Relaxed structures from a DFT study of gaseous ZrHCl3; name: trichlorohydridozirconium

They can include metastable forms and fragments. An ion may have rearranged or come apart. Learned potentials proposed many of the starting structures.

The cation of ZrHCl3 (3 Cl, 1 H and 1 Zr atoms, charge +1, doublet), relaxed in ωB97X-D3(BJ):
5
pbc="F F F"
Zr 0.668 0.009 -0.718
H -1.958 0.078 1.036
Cl 1.841 1.747 0.159
Cl 1.367 -2.099 -0.235
Cl -1.918 0.265 -0.242

The anion of ZrHCl3 (3 Cl, 1 H and 1 Zr atoms, charge -1, doublet), relaxed in ωB97X-D3(BJ):
5
pbc="F F F"
Zr -0.002 -0.007 0.033
H 0.407 -1.797 0.444
Cl 0.072 0.873 -2.241
Cl 1.885 1.018 1.163
Cl -2.361 -0.086 0.601
